Relaxed crystal structures

KLaTi2O6 (P4/mmm), relaxed in r2SCAN:
{"group": "P4/mmm", "cell": {"a": 3.901, "c": 7.834}, "sites": [["La", "1a", 0, 0, 0], ["K", "1b", 0, 0, 0.5], ["Ti", "2h", 0.5, 0.5, 0.2573], ["O", "1c", 0.5, 0.5, 0], ["O", "1d", 0.5, 0.5, 0.5], ["O", "4i", 0, 0.5, 0.2304]]}

KLaMn2O6 (P4/mmm), relaxed in r2SCAN:
{"group": "P4/mmm", "cell": {"a": 3.805, "c": 7.591}, "sites": [["La", "1a", 0, 0, 0], ["K", "1b", 0, 0, 0.5], ["Mn", "2h", 0.5, 0.5, 0.2609], ["O", "1c", 0.5, 0.5, 0], ["O", "1d", 0.5, 0.5, 0.5], ["O", "4i", 0, 0.5, 0.2327]]}

KYMn2O6 (P4/mmm), relaxed in r2SCAN:
{"group": "P4/mmm", "cell": {"a": 3.762, "c": 7.447}, "sites": [["Y", "1a", 0, 0, 0], ["K", "1b", 0, 0, 0.5], ["Mn", "2h", 0.5, 0.5, 0.2552], ["O", "1c", 0.5, 0.5, 0], ["O", "1d", 0.5, 0.5, 0.5], ["O", "4i", 0, 0.5, 0.221]]}

KYMn2O6 (Pmc21), relaxed in r2SCAN:
{"group": "Pmc2_1", "cell": {"a": 7.456, "b": 5.329, "c": 5.307}, "sites": [["Y", "2a", 0, 0.76, 0.025], ["K", "2b", 0.5, 0.7565, 1.0043], ["Mn", "4c", 0.2554, 0.2497, 0.0091], ["O", "2a", 0, 0.7998, 0.4965], ["O", "2b", 0.5, 0.7229, 0.5079], ["O", "4c", 0.2039, 0.4893, 0.2669], ["O", "4c", 0.2413, 0.0111, 0.7451]]}

KYCo2O6 (P4/mmm), relaxed in r2SCAN:
{"group": "P4/mmm", "cell": {"a": 3.76, "c": 7.398}, "sites": [["Y", "1a", 0, 0, 0], ["K", "1b", 0, 0, 0.5], ["Co", "2h", 0.5, 0.5, 0.2577], ["O", "1c", 0.5, 0.5, 0], ["O", "1d", 0.5, 0.5, 0.5], ["O", "4i", 0, 0.5, 0.2204]]}

KCoSi2O6 (C2/c), relaxed in r2SCAN:
{"group": "C2/c", "cell": {"a": 9.793, "b": 9.129, "c": 5.324, "beta": 105.99}, "sites": [["K", "4e", 0, 0.3035, 0.25], ["Co", "4e", 0, 0.8904, 0.25], ["Si", "8f", 0.2845, 0.087, 0.1909], ["O", "8f", 0.1117, 0.0684, 0.1076], ["O", "8f", 0.3521, 0.2476, 0.2617], ["O", "8f", 0.3432, 0.0101, 0.9619]]}

KCoSi2O6 (C2/c), no spin, relaxed in r2SCAN:
{"group": "C2/c", "cell": {"a": 9.561, "b": 8.847, "c": 5.246, "beta": 105.64}, "sites": [["K", "4e", 0, 0.3055, 0.25], ["Co", "4e", 0, 0.9115, 0.25], ["Si", "8f", 0.2867, 0.093, 0.1979], ["O", "8f", 0.1084, 0.0699, 0.1201], ["O", "8f", 0.3538, 0.2589, 0.2692], ["O", "8f", 0.344, 0.0108, 0.9667]]}

KYMn2O6 (Cmmm), relaxed in r2SCAN:
{"group": "Cmmm", "cell": {"a": 7.463, "b": 7.603, "c": 7.433}, "sites": [["K", "4i", 0, 0.2462, 0], ["Y", "4j", 0, 0.2389, 0.5], ["Mn", "8o", 0.2502, 0, 0.2453], ["O", "4g", 0.2718, 0, 0], ["O", "4h", 0.2055, 0, 0.5], ["O", "4k", 0, 0, 0.2426], ["O", "4l", 0, 0.5, 0.3028], ["O", "8m", 0.25, 0.25, 0.2835]]}

KLuMn2O6 (Cmmm), relaxed in r2SCAN:
{"group": "Cmmm", "cell": {"a": 7.403, "b": 7.617, "c": 7.391}, "sites": [["K", "4i", 0, 0.2472, 0], ["Lu", "4j", 0, 0.2394, 0.5], ["Mn", "8o", 0.249, 0, 0.2471], ["O", "4g", 0.2771, 0, 0], ["O", "4h", 0.1917, 0, 0.5], ["O", "4k", 0, 0, 0.2318], ["O", "4l", 0, 0.5, 0.3113], ["O", "8m", 0.25, 0.25, 0.2891]]}

KYbMn2O6 (Cmmm), relaxed in r2SCAN:
{"group": "Cmmm", "cell": {"a": 7.421, "b": 7.621, "c": 7.389}, "sites": [["K", "4i", 0, 0.2473, 0], ["Yb", "4j", 0, 0.2412, 0.5], ["Mn", "8o", 0.249, 0, 0.2473], ["O", "4g", 0.2754, 0, 0], ["O", "4h", 0.1967, 0, 0.5], ["O", "4k", 0, 0, 0.2348], ["O", "4l", 0, 0.5, 0.3087], ["O", "8m", 0.25, 0.25, 0.2876]]}
